Relaxed structures from a DFT study of F on C's site at the Si core of the basal 30° Shockley partial in SiC (P63mc)

They can include metastable forms and reference structures, such as a clean host or a free molecule. Learned potentials proposed many of the starting structures, and made any amorphous part.

The defect in the perfect supercell (C447FSi448, charge +3), relaxed in r2SCAN:
896
Lattice="18.6574 -20.1532 -1.5388 18.6574 20.1532 1.5388 0 0 12.3107" pbc="T T T"
Si 17.742 -17.618 -0.004
C 17.769 -15.743 0.001
Si 15.983 -15.106 0.001
Si 21.324 -15.103 0
C 15.992 -13.227 0.001
C 21.322 -13.227 0
Si 14.211 -12.592 0.001
Si 19.545 -12.588 0
Si 24.88 -12.59 0
C 14.215 -10.701 0.001
C 19.545 -10.701 0.001
C 24.876 -10.7 0
Si 10.662 -10.078 0
Si 15.991 -10.074 0.001
Si 21.323 -10.072 0
Si 26.654 -10.075 0
C 10.661 -8.189 0
C 15.992 -8.189 0
C 21.322 -8.189 0
C 26.652 -8.188 0
Si 7.112 -7.564 -0.001
Si 12.44 -7.558 0
Si 17.769 -7.555 0
Si 23.099 -7.555 0
Si 28.427 -7.559 0
C 7.109 -5.664 -0.001
C 12.438 -5.663 0
C 17.769 -5.663 0
C 23.099 -5.663 0
C 28.429 -5.663 0
Si 5.341 -5.05 -0.006
Si 10.665 -5.041 0
Si 15.993 -5.038 0
Si 21.322 -5.038 0
Si 26.649 -5.039 0
Si 31.975 -5.045 0
C 5.331 -3.152 0
C 10.662 -3.151 0
C 15.992 -3.151 0
C 21.322 -3.151 0
C 26.652 -3.151 0.001
C 31.982 -3.152 0.001
Si 3.569 -2.538 -0.017
Si 8.893 -2.521 -0.002
Si 14.217 -2.519 0
Si 19.545 -2.519 0
Si 24.873 -2.519 0
Si 30.197 -2.521 0.001
C 3.557 -0.632 -0.01
C 8.887 -0.625 -0.002
C 14.215 -0.625 0
C 19.545 -0.625 0
C 24.875 -0.625 0
C 30.205 -0.626 0.002
C 35.538 -0.631 0.008
Si 10.671 0 -0.001
Si 15.994 -0.002 0
Si 21.322 -0.002 0
Si 26.648 -0.001 0.001
Si 31.97 0.002 0
F 0.774 -0.546 1.36
C 18.659 -18.256 1.536
C 15.102 -15.738 1.54
C 20.434 -15.744 1.538
Si 18.656 -15.103 1.538
C 13.326 -13.226 1.54
C 18.657 -13.228 1.539
C 23.988 -13.225 1.539
Si 16.878 -12.589 1.54
Si 22.213 -12.589 1.54
C 11.55 -10.701 1.539
C 16.88 -10.701 1.539
C 22.211 -10.701 1.539
Si 13.326 -10.075 1.539
Si 18.657 -10.072 1.539
Si 23.988 -10.073 1.539
C 7.996 -8.189 1.539
C 13.327 -8.189 1.539
C 18.657 -8.189 1.539
C 23.987 -8.188 1.539
C 29.317 -8.189 1.539
Si 9.776 -7.56 1.539
Si 15.104 -7.556 1.539
Si 20.434 -7.555 1.539
Si 25.763 -7.557 1.539
C 9.773 -5.663 1.539
C 15.103 -5.663 1.539
C 20.434 -5.663 1.539
C 25.764 -5.663 1.539
C 31.094 -5.664 1.539
Si 8.002 -5.044 1.538
Si 13.329 -5.039 1.539
Si 18.657 -5.038 1.539
Si 23.986 -5.038 1.539
Si 29.312 -5.041 1.539
C 7.997 -3.151 1.538
C 13.327 -3.151 1.539
C 18.657 -3.151 1.539
C 23.987 -3.151 1.539
C 29.317 -3.151 1.539
Si 6.232 -2.526 1.537
Si 11.555 -2.52 1.538
Si 16.881 -2.519 1.539
Si 22.209 -2.519 1.539
Si 27.535 -2.52 1.539
Si 32.855 -2.523 1.539
C 6.225 -0.625 1.537
C 11.55 -0.625 1.538
C 16.88 -0.625 1.539
C 22.21 -0.625 1.539
C 27.54 -0.625 1.54
C 32.872 -0.626 1.54
Si 8.018 0.003 1.538
Si 13.332 -0.001 1.539
Si 18.658 -0.002 1.539
Si 23.985 -0.001 1.539
Si 29.31 0 1.54
Si 34.622 0.016 1.535
Si 3 0.122 1.531
C 2.662 1.897 1.539
C 8 1.889 1.538
C 13.327 1.887 1.539
C 18.657 1.887 1.539
C 23.987 1.888 1.539
C 29.317 1.888 1.54
C 34.644 1.889 1.541
Si 9.784 2.522 1.539
Si 15.107 2.518 1.539
Si 20.434 2.517 1.539
Si 25.761 2.519 1.539
Si 31.085 2.524 1.54
Si 4.49 2.554 1.538
C 4.443 4.423 1.539
C 9.774 4.415 1.539
C 15.104 4.413 1.539
C 20.434 4.413 1.539
C 25.764 4.413 1.539
C 31.094 4.414 1.54
Si 8.003 5.044 1.539
Si 13.329 5.036 1.539
Si 18.657 5.033 1.539
Si 23.986 5.035 1.539
Si 29.312 5.04 1.54
C 7.996 6.928 1.539
C 13.326 6.926 1.539
C 18.657 6.925 1.538
C 23.988 6.926 1.539
C 29.318 6.926 1.54
Si 11.551 7.557 1.539
Si 16.88 7.551 1.539
Si 22.211 7.551 1.538
Si 27.54 7.557 1.539
C 16.879 9.45 1.538
C 11.549 9.452 1.539
C 22.211 9.45 1.538
C 27.542 9.452 1.539
Si 13.325 10.071 1.539
Si 18.656 10.062 1.538
Si 23.99 10.068 1.538
C 13.325 11.964 1.539
C 18.656 11.961 1.537
C 23.989 11.963 1.537
Si 15.098 12.586 1.538
Si 20.436 12.571 1.534
C 15.102 14.489 1.539
C 20.434 14.481 1.535
Si 18.647 15.049 1.523
C 18.649 16.994 1.526
Si 16.856 17.619 1.538
Si 20.447 -17.618 1.56
Si 17.743 -17.599 3.113
C 17.768 -15.731 3.079
Si 15.98 -15.103 3.08
Si 21.327 -15.105 3.081
C 15.991 -13.225 3.079
C 21.322 -13.227 3.077
Si 14.21 -12.591 3.079
Si 19.546 -12.589 3.079
Si 24.88 -12.59 3.079
C 14.215 -10.7 3.078
C 19.545 -10.701 3.078
C 24.876 -10.7 3.078
Si 10.661 -10.078 3.078
Si 15.991 -10.073 3.078
Si 21.323 -10.073 3.078
Si 26.654 -10.075 3.078
C 10.661 -8.189 3.078
C 15.992 -8.188 3.078
C 21.322 -8.189 3.078
C 26.652 -8.188 3.078
Si 7.112 -7.563 3.078
Si 12.44 -7.558 3.078
Si 17.769 -7.555 3.078
Si 23.099 -7.555 3.078
Si 28.427 -7.559 3.078
C 7.108 -5.663 3.077
C 12.438 -5.663 3.078
C 17.769 -5.663 3.078
C 23.099 -5.663 3.078
C 28.429 -5.663 3.078
Si 5.34 -5.049 3.082
Si 10.665 -5.041 3.078
Si 15.993 -5.038 3.078
Si 21.322 -5.038 3.078
Si 26.649 -5.039 3.078
Si 31.974 -5.045 3.078
C 5.329 -3.151 3.075
C 10.662 -3.151 3.077
C 15.992 -3.151 3.078
C 21.322 -3.151 3.078
C 26.652 -3.151 3.078
C 31.982 -3.152 3.078
Si 3.566 -2.539 3.089
Si 8.892 -2.521 3.078
Si 14.218 -2.519 3.078
Si 19.545 -2.519 3.078
Si 24.873 -2.519 3.078
Si 30.197 -2.521 3.079
C 3.544 -0.633 3.079
C 8.886 -0.625 3.078
C 14.215 -0.625 3.078
C 19.545 -0.625 3.078
C 24.875 -0.625 3.078
C 30.205 -0.626 3.078
C 35.527 -0.632 3.075
Si 5.385 0.011 3.086
Si 10.671 0 3.078
Si 15.994 -0.002 3.078
Si 21.322 -0.002 3.078
Si 26.648 -0.001 3.078
Si 31.968 0.003 3.078
C 5.336 1.89 3.079
C 10.663 1.888 3.078
C 15.992 1.887 3.078
C 21.322 1.887 3.078
C 26.652 1.888 3.078
C 31.981 1.888 3.079
Si 7.128 2.529 3.08
Si 12.444 2.519 3.078
Si 17.77 2.517 3.078
Si 23.098 2.517 3.078
Si 28.424 2.52 3.079
Si 33.743 2.53 3.082
C 7.109 4.416 3.078
C 12.439 4.414 3.078
C 17.769 4.413 3.078
C 23.099 4.413 3.078
C 28.429 4.414 3.079
Si 10.666 5.04 3.078
Si 15.993 5.034 3.078
Si 21.322 5.033 3.078
Si 26.65 5.037 3.078
Si 31.975 5.043 3.079
Si 5.34 5.05 3.083
C 10.661 6.927 3.078
C 15.991 6.925 3.078
C 21.323 6.925 3.077
C 26.653 6.926 3.078
Si 19.546 7.55 3.078
Si 8.887 7.56 3.078
Si 14.215 7.554 3.078
Si 24.876 7.554 3.078
Si 30.203 7.559 3.078
C 8.884 9.453 3.078
C 14.213 9.45 3.078
C 19.545 9.45 3.077
C 24.877 9.451 3.078
Si 10.66 10.075 3.078
Si 15.989 10.066 3.078
Si 21.324 10.063 3.077
Si 26.655 10.072 3.078
C 15.989 11.961 3.078
C 21.324 11.961 3.077
Si 12.434 12.591 3.078
Si 17.762 12.571 3.077
Si 23.106 12.578 3.077
C 17.765 14.481 3.076
C 23.107 14.487 3.076
Si 15.979 15.1 3.078
Si 21.337 15.05 3.075
C 15.989 17.004 3.079
C 21.329 17.004 3.075
Si 19.541 17.264 3.07
Si 37.142 0.12 3.354
C 18.656 -18.263 4.621
Si 20.437 -17.62 4.626
C 15.102 -15.737 4.619
C 20.434 -15.738 4.617
Si 18.659 -15.101 4.623
C 13.326 -13.226 4.617
C 18.657 -13.225 4.617
C 23.988 -13.226 4.617
Si 16.878 -12.589 4.618
Si 22.213 -12.59 4.617
C 11.55 -10.701 4.617
C 16.88 -10.7 4.617
C 22.21 -10.701 4.617
Si 13.326 -10.075 4.617
Si 18.656 -10.072 4.617
Si 23.988 -10.074 4.617
C 7.996 -8.189 4.616
C 13.327 -8.188 4.617
C 18.657 -8.188 4.617
C 23.987 -8.188 4.617
C 29.317 -8.189 4.617
Si 9.776 -7.56 4.617
Si 15.104 -7.556 4.617
Si 20.434 -7.555 4.617
Si 25.763 -7.556 4.617
C 9.773 -5.663 4.616
C 15.103 -5.663 4.617
C 20.434 -5.663 4.617
C 25.764 -5.663 4.617
C 31.094 -5.664 4.617
Si 8.002 -5.044 4.617
Si 13.329 -5.039 4.617
Si 18.657 -5.038 4.617
Si 23.986 -5.038 4.617
Si 29.312 -5.041 4.617
C 7.996 -3.151 4.615
C 13.327 -3.151 4.616
C 18.657 -3.151 4.617
C 23.987 -3.151 4.617
C 29.317 -3.151 4.617
Si 6.228 -2.527 4.62
Si 11.554 -2.52 4.617
Si 16.881 -2.519 4.617
Si 22.209 -2.519 4.617
Si 27.536 -2.52 4.617
Si 32.858 -2.526 4.618
C 0.894 -0.632 4.609
C 6.22 -0.628 4.621
C 11.55 -0.625 4.617
C 16.88 -0.625 4.616
C 22.21 -0.625 4.617
C 27.54 -0.625 4.617
C 32.862 -0.628 4.617
Si 2.676 0.021 4.631
Si 8.012 0.002 4.618
Si 13.331 -0.001 4.617
Si 18.658 -0.002 4.617
Si 23.985 -0.001 4.617
Si 29.31 0 4.618
C 2.668 1.89 4.62
C 7.998 1.888 4.617
C 13.327 1.887 4.617
C 18.657 1.887 4.617
C 23.987 1.888 4.617
C 29.316 1.888 4.618
C 34.644 1.89 4.621
Si 4.456 2.532 4.624
Si 9.783 2.522 4.617
Si 15.106 2.518 4.617
Si 20.434 2.517 4.617
Si 25.761 2.519 4.617
Si 31.085 2.523 4.619
C 4.443 4.415 4.617
C 9.774 4.414 4.617
C 15.104 4.413 4.617
C 20.434 4.413 4.617
C 25.764 4.413 4.617
C 31.094 4.414 4.618
Si 8.003 5.043 4.618
Si 13.329 5.036 4.617
Si 18.657 5.033 4.617
Si 23.986 5.035 4.617
Si 29.313 5.04 4.618
C 7.996 6.927 4.617
C 13.326 6.926 4.617
C 18.657 6.925 4.617
C 23.988 6.926 4.617
C 29.318 6.926 4.617
Si 11.551 7.557 4.617
Si 16.88 7.551 4.617
Si 22.211 7.551 4.617
Si 27.54 7.557 4.617
C 11.549 9.452 4.617
C 16.879 9.45 4.617
C 22.211 9.45 4.617
C 27.542 9.452 4.617
Si 13.325 10.071 4.617
Si 18.656 10.062 4.617
Si 23.99 10.068 4.617
C 13.325 11.964 4.617
C 18.656 11.961 4.617
C 23.989 11.963 4.617
Si 15.098 12.586 4.617
Si 20.436 12.571 4.619
C 15.102 14.489 4.617
C 20.434 14.482 4.617
Si 18.648 15.05 4.626
C 18.651 17.004 4.621
Si 16.856 17.615 4.618
Si 34.606 0.01 4.652
Si 17.758 -17.621 6.162
C 17.768 -15.737 6.157
Si 15.986 -15.106 6.158
Si 21.328 -15.105 6.157
C 15.991 -13.225 6.157
C 21.322 -13.226 6.156
Si 14.211 -12.591 6.156
Si 19.546 -12.588 6.157
Si 24.88 -12.591 6.156
C 14.215 -10.701 6.156
C 19.545 -10.7 6.156
C 24.876 -10.701 6.156
Si 10.661 -10.078 6.156
Si 15.991 -10.073 6.156
Si 21.323 -10.073 6.156
Si 26.653 -10.075 6.156
C 10.661 -8.189 6.155
C 15.992 -8.188 6.156
C 21.322 -8.188 6.156
C 26.652 -8.188 6.156
Si 7.111 -7.562 6.155
Si 12.44 -7.557 6.156
Si 17.769 -7.555 6.156
Si 23.099 -7.555 6.156
Si 28.427 -7.559 6.156
C 7.108 -5.664 6.155
C 12.438 -5.663 6.155
C 17.769 -5.663 6.156
C 23.099 -5.663 6.156
C 28.429 -5.663 6.156
Si 5.337 -5.047 6.157
Si 10.665 -5.041 6.155
Si 15.993 -5.038 6.156
Si 21.322 -5.038 6.156
Si 26.649 -5.039 6.156
Si 31.976 -5.044 6.156
C 5.33 -3.151 6.154
C 10.661 -3.151 6.155
C 15.992 -3.151 6.155
C 21.322 -3.151 6.156
C 26.652 -3.151 6.156
C 31.983 -3.152 6.157
Si 3.563 -2.524 6.16
Si 8.891 -2.521 6.155
Si 14.217 -2.52 6.155
Si 19.545 -2.519 6.155
Si 24.873 -2.519 6.156
Si 30.198 -2.521 6.156
C 3.551 -0.625 6.151
C 8.884 -0.626 6.155
C 14.215 -0.625 6.155
C 19.546 -0.625 6.155
C 24.876 -0.625 6.156
C 30.204 -0.626 6.156
C 35.534 -0.625 6.16
Si 5.339 0.004 6.159
Si 10.669 0 6.155
Si 15.994 -0.002 6.155
Si 21.322 -0.002 6.156
Si 26.648 -0.001 6.156
Si 31.967 0.002 6.163
Si 37.295 0.011 6.196
C 5.332 1.888 6.156
C 10.662 1.887 6.155
C 15.992 1.887 6.155
C 21.322 1.887 6.155
C 26.652 1.888 6.156
C 31.98 1.888 6.158
Si 7.118 2.525 6.157
Si 12.443 2.519 6.155
Si 17.77 2.517 6.155
Si 23.098 2.517 6.156
Si 28.424 2.52 6.157
Si 33.744 2.53 6.165
C 7.108 4.414 6.155
C 12.438 4.413 6.155
C 17.769 4.413 6.155
C 23.099 4.413 6.156
C 28.429 4.414 6.156
Si 5.338 5.046 6.158
Si 10.665 5.039 6.156
Si 15.993 5.035 6.155
Si 21.322 5.034 6.155
Si 26.65 5.037 6.156
Si 31.976 5.044 6.157
C 10.661 6.926 6.155
C 15.991 6.925 6.155
C 21.323 6.925 6.155
C 26.653 6.926 6.156
Si 8.887 7.56 6.156
Si 14.215 7.554 6.155
Si 19.546 7.551 6.155
Si 24.876 7.554 6.156
Si 30.203 7.559 6.156
C 8.884 9.452 6.156
C 14.214 9.451 6.155
C 19.546 9.45 6.155
C 24.877 9.451 6.155
Si 10.66 10.075 6.156
Si 15.989 10.067 6.156
Si 21.324 10.065 6.156
Si 26.654 10.073 6.155
C 15.99 11.963 6.155
C 21.324 11.962 6.156
Si 12.434 12.592 6.156
Si 17.764 12.577 6.159
Si 23.103 12.586 6.156
C 17.763 14.487 6.161
C 23.099 14.49 6.154
Si 15.98 15.103 6.158
Si 21.329 15.099 6.161
C 15.992 17.001 6.156
C 21.322 17.006 6.154
Si 19.553 17.614 6.168
C 18.658 -18.266 7.696
Si 20.436 -17.622 7.688
C 15.103 -15.738 7.696
C 20.434 -15.738 7.695
Si 18.658 -15.104 7.694
C 13.326 -13.226 7.695
C 18.657 -13.226 7.695
C 23.988 -13.226 7.694
Si 16.878 -12.589 7.695
Si 22.214 -12.59 7.694
C 11.55 -10.701 7.694
C 16.88 -10.701 7.695
C 22.211 -10.701 7.695
Si 13.326 -10.075 7.695
Si 18.656 -10.072 7.695
Si 23.988 -10.074 7.694
C 7.996 -8.189 7.694
C 13.327 -8.189 7.694
C 18.657 -8.188 7.695
C 23.987 -8.188 7.694
C 29.317 -8.189 7.694
Si 9.775 -7.56 7.694
Si 15.104 -7.556 7.694
Si 20.434 -7.555 7.695
Si 25.763 -7.556 7.694
C 9.773 -5.663 7.694
C 15.103 -5.663 7.694
C 20.434 -5.663 7.694
C 25.764 -5.663 7.695
C 31.094 -5.664 7.695
Si 8.001 -5.043 7.694
Si 13.329 -5.039 7.694
Si 18.657 -5.038 7.694
Si 23.986 -5.038 7.694
Si 29.313 -5.041 7.695
C 7.996 -3.151 7.693
C 13.327 -3.151 7.694
C 18.657 -3.151 7.694
C 23.987 -3.151 7.695
C 29.318 -3.151 7.695
Si 6.228 -2.523 7.693
Si 11.554 -2.52 7.694
Si 16.881 -2.519 7.694
Si 22.209 -2.519 7.694
Si 27.536 -2.52 7.695
Si 32.863 -2.522 7.696
C 0.894 -0.63 7.696
C 6.218 -0.626 7.692
C 11.55 -0.625 7.693
C 16.88 -0.625 7.694
C 22.211 -0.625 7.694
C 27.54 -0.625 7.695
C 32.869 -0.626 7.696
Si 2.672 0.006 7.694
Si 8.004 0.001 7.693
Si 13.331 -0.001 7.694
Si 18.658 -0.002 7.694
Si 23.985 -0.001 7.695
Si 29.31 0 7.696
Si 34.632 0.004 7.701
C 2.666 1.888 7.695
C 7.997 1.888 7.694
C 13.327 1.887 7.694
C 18.657 1.887 7.694
C 23.987 1.888 7.695
C 29.316 1.888 7.696
C 34.647 1.889 7.697
Si 4.45 2.528 7.694
Si 9.78 2.521 7.694
Si 15.106 2.518 7.694
Si 20.434 2.517 7.694
Si 25.761 2.519 7.695
Si 31.085 2.523 7.697
C 4.443 4.415 7.694
C 9.773 4.414 7.694
C 15.103 4.413 7.694
C 20.434 4.413 7.694
C 25.764 4.413 7.695
C 31.094 4.414 7.696
Si 8.002 5.042 7.694
Si 13.329 5.037 7.694
Si 18.657 5.034 7.694
Si 23.986 5.035 7.694
Si 29.313 5.04 7.695
C 7.996 6.927 7.694
C 13.326 6.926 7.694
C 18.657 6.925 7.694
C 23.988 6.926 7.694
C 29.318 6.926 7.695
Si 11.551 7.557 7.694
Si 16.88 7.552 7.694
Si 22.211 7.552 7.694
Si 27.54 7.557 7.695
C 11.549 9.452 7.694
C 16.88 9.451 7.694
C 22.212 9.45 7.694
C 27.542 9.452 7.694
Si 13.325 10.072 7.694
Si 18.656 10.066 7.694
Si 23.989 10.07 7.694
C 13.325 11.964 7.694
C 18.657 11.963 7.694
C 23.988 11.964 7.694
Si 15.098 12.588 7.695
Si 20.434 12.584 7.695
C 15.102 14.489 7.695
C 20.434 14.49 7.693
Si 18.658 15.102 7.699
C 18.656 17.002 7.691
Si 16.872 17.626 7.699
Si 17.752 -17.613 9.216
C 17.769 -15.737 9.235
Si 15.984 -15.106 9.234
Si 21.327 -15.105 9.23
C 15.992 -13.226 9.234
C 21.322 -13.227 9.234
Si 14.211 -12.591 9.234
Si 19.546 -12.589 9.233
Si 24.88 -12.59 9.232
C 14.215 -10.701 9.234
C 19.545 -10.701 9.234
C 24.876 -10.7 9.233
Si 10.661 -10.078 9.233
Si 15.991 -10.074 9.233
Si 21.323 -10.073 9.233
Si 26.654 -10.075 9.233
C 10.661 -8.189 9.233
C 15.992 -8.189 9.233
C 21.322 -8.189 9.233
C 26.652 -8.188 9.233
Si 7.111 -7.563 9.232
Si 12.44 -7.558 9.233
Si 17.769 -7.555 9.233
Si 23.099 -7.555 9.233
Si 28.427 -7.559 9.233
C 7.108 -5.664 9.232
C 12.438 -5.663 9.233
C 17.769 -5.663 9.233
C 23.099 -5.663 9.233
C 28.429 -5.663 9.233
Si 5.337 -5.047 9.23
Si 10.665 -5.041 9.232
Si 15.993 -5.038 9.233
Si 21.322 -5.038 9.233
Si 26.649 -5.039 9.233
Si 31.976 -5.044 9.233
C 5.331 -3.152 9.232
C 10.662 -3.151 9.233
C 15.992 -3.151 9.233
C 21.322 -3.151 9.233
C 26.652 -3.151 9.234
C 31.983 -3.152 9.234
Si 3.564 -2.524 9.225
Si 8.891 -2.522 9.231
Si 14.217 -2.52 9.233
Si 19.545 -2.519 9.233
Si 24.873 -2.519 9.233
Si 30.199 -2.521 9.234
C 3.553 -0.626 9.233
C 8.885 -0.626 9.231
C 14.215 -0.625 9.233
C 19.545 -0.625 9.233
C 24.875 -0.625 9.233
C 30.205 -0.626 9.235
C 35.537 -0.626 9.235
Si 5.34 0.004 9.227
Si 10.669 0 9.232
Si 15.994 -0.002 9.233
Si 21.322 -0.002 9.233
Si 26.648 -0.001 9.234
Si 31.97 0.002 9.233
Si 37.301 0.007 9.215
C 5.332 1.888 9.232
C 10.663 1.887 9.232
C 15.992 1.887 9.233
C 21.322 1.887 9.233
C 26.652 1.888 9.234
C 31.981 1.888 9.235
Si 7.117 2.524 9.231
Si 12.444 2.519 9.233
Si 17.77 2.517 9.233
Si 23.098 2.517 9.233
Si 28.423 2.52 9.234
Si 33.747 2.528 9.232
C 7.108 4.414 9.233
C 12.438 4.413 9.233
C 17.769 4.413 9.233
C 23.099 4.413 9.233
C 28.429 4.414 9.234
Si 5.338 5.046 9.231
Si 10.665 5.039 9.232
Si 15.993 5.035 9.233
Si 21.322 5.034 9.233
Si 26.65 5.037 9.234
Si 31.977 5.043 9.234
C 10.661 6.926 9.233
C 15.992 6.925 9.233
C 21.322 6.925 9.233
C 26.653 6.926 9.233
Si 8.887 7.56 9.233
Si 14.215 7.554 9.233
Si 19.546 7.551 9.233
Si 24.876 7.554 9.233
Si 30.204 7.559 9.234
C 8.884 9.452 9.233
C 14.214 9.452 9.233
C 19.546 9.45 9.232
C 24.877 9.451 9.233
Si 10.66 10.075 9.233
Si 15.99 10.069 9.233
Si 21.323 10.067 9.232
Si 26.654 10.073 9.233
C 15.991 11.964 9.233
C 21.323 11.963 9.232
Si 12.434 12.592 9.233
Si 17.765 12.585 9.232
Si 23.102 12.588 9.232
C 17.767 14.489 9.232
C 23.1 14.489 9.232
Si 15.986 15.106 9.233
Si 21.328 15.104 9.232
C 15.991 17.001 9.234
C 21.323 17.002 9.232
Si 19.549 17.623 9.233
C 18.661 -18.268 10.781
Si 20.442 -17.618 10.751
C 15.102 -15.739 10.773
C 20.434 -15.743 10.773
Si 18.656 -15.104 10.772
C 13.326 -13.226 10.773
C 18.657 -13.228 10.773
C 23.988 -13.225 10.772
Si 16.878 -12.59 10.772
Si 22.213 -12.589 10.772
C 11.55 -10.701 10.772
C 16.88 -10.701 10.773
C 22.211 -10.701 10.772
Si 13.326 -10.075 10.772
Si 18.656 -10.073 10.772
Si 23.988 -10.073 10.772
C 7.996 -8.189 10.771
C 13.327 -8.189 10.772
C 18.657 -8.189 10.772
C 23.987 -8.188 10.772
C 29.317 -8.189 10.772
Si 9.776 -7.56 10.772
Si 15.104 -7.556 10.772
Si 20.434 -7.555 10.772
Si 25.763 -7.557 10.772
C 9.773 -5.664 10.772
C 15.103 -5.663 10.772
C 20.434 -5.663 10.772
C 25.764 -5.663 10.772
C 31.094 -5.664 10.772
Si 8.002 -5.044 10.77
Si 13.329 -5.039 10.772
Si 18.657 -5.038 10.772
Si 23.986 -5.038 10.772
Si 29.313 -5.041 10.772
C 7.997 -3.152 10.771
C 13.327 -3.151 10.772
C 18.657 -3.151 10.772
C 23.987 -3.151 10.772
C 29.317 -3.151 10.772
Si 6.23 -2.527 10.766
Si 11.554 -2.52 10.771
Si 16.881 -2.519 10.772
Si 22.209 -2.519 10.772
Si 27.536 -2.52 10.772
Si 32.86 -2.524 10.772
C 0.893 -0.631 10.779
C 6.224 -0.629 10.763
C 11.55 -0.625 10.771
C 16.88 -0.625 10.772
C 22.21 -0.625 10.772
C 27.54 -0.625 10.773
C 32.868 -0.627 10.775
Si 2.673 0.017 10.753
Si 8.014 0.002 10.768
Si 13.331 -0.001 10.771
Si 18.658 -0.002 10.772
Si 23.985 -0.001 10.772
Si 29.31 0 10.773
Si 34.622 0.006 10.755
C 2.668 1.889 10.77
C 7.999 1.888 10.77
C 13.327 1.887 10.771
C 18.657 1.887 10.772
C 23.987 1.888 10.772
C 29.317 1.888 10.773
C 34.647 1.888 10.774
Si 4.455 2.531 10.764
Si 9.783 2.522 10.771
Si 15.106 2.518 10.772
Si 20.434 2.517 10.772
Si 25.761 2.519 10.773
Si 31.085 2.523 10.773
C 4.443 4.415 10.772
C 9.774 4.414 10.772
C 15.104 4.413 10.772
C 20.434 4.413 10.772
C 25.764 4.413 10.772
C 31.094 4.414 10.773
Si 8.003 5.043 10.77
Si 13.329 5.037 10.772
Si 18.657 5.034 10.772
Si 23.986 5.035 10.772
Si 29.313 5.04 10.773
C 7.996 6.927 10.772
C 13.326 6.926 10.772
C 18.657 6.925 10.771
C 23.988 6.926 10.772
C 29.318 6.926 10.773
Si 11.551 7.557 10.772
Si 16.88 7.552 10.771
Si 22.211 7.552 10.771
Si 27.54 7.557 10.772
C 11.549 9.452 10.772
C 16.88 9.451 10.771
C 22.212 9.45 10.771
C 27.542 9.452 10.772
Si 13.325 10.072 10.772
Si 18.656 10.066 10.771
Si 23.989 10.07 10.771
C 13.325 11.964 10.772
C 18.657 11.962 10.77
C 23.988 11.963 10.771
Si 15.098 12.588 10.771
Si 20.434 12.584 10.77
C 15.101 14.489 10.771
C 20.434 14.489 10.771
Si 18.658 15.102 10.765
C 18.656 17.001 10.772
Si 16.873 17.628 10.77
Si 37.215 0.067 12.148
Si 5.387 0.01 12.296
C 5.337 1.89 12.308
C 10.663 1.888 12.31
C 15.992 1.887 12.311
C 21.322 1.887 12.311
C 26.652 1.888 12.311
C 31.981 1.888 12.312
Si 7.128 2.529 12.308
Si 12.444 2.519 12.31
Si 17.77 2.517 12.311
Si 23.098 2.517 12.311
Si 28.424 2.52 12.312
Si 33.744 2.529 12.308
C 7.109 4.416 12.31
C 12.439 4.414 12.311
C 17.769 4.413 12.311
C 23.099 4.413 12.311
C 28.429 4.414 12.312
Si 5.34 5.05 12.305
Si 10.666 5.04 12.31
Si 15.993 5.035 12.31
Si 21.322 5.034 12.311
Si 26.65 5.037 12.311
Si 31.976 5.043 12.312
C 10.661 6.927 12.311
C 15.991 6.925 12.31
C 21.323 6.925 12.31
C 26.653 6.926 12.311
Si 8.887 7.56 12.31
Si 14.215 7.554 12.31
Si 19.546 7.55 12.31
Si 24.876 7.554 12.31
Si 30.204 7.559 12.311
C 19.546 9.45 12.31
C 8.884 9.453 12.311
C 14.214 9.451 12.311
C 24.877 9.451 12.31
Si 10.661 10.075 12.311
Si 15.989 10.067 12.31
Si 21.324 10.065 12.309
Si 26.655 10.072 12.31
C 15.989 11.962 12.31
C 21.324 11.961 12.308
Si 12.434 12.592 12.31
Si 17.763 12.576 12.305
Si 23.103 12.585 12.309
C 17.762 14.483 12.301
C 23.1 14.489 12.31
Si 15.98 15.104 12.308
Si 21.329 15.098 12.303
C 15.992 17.001 12.312
C 21.324 17.004 12.309
Si 19.555 17.618 12.294
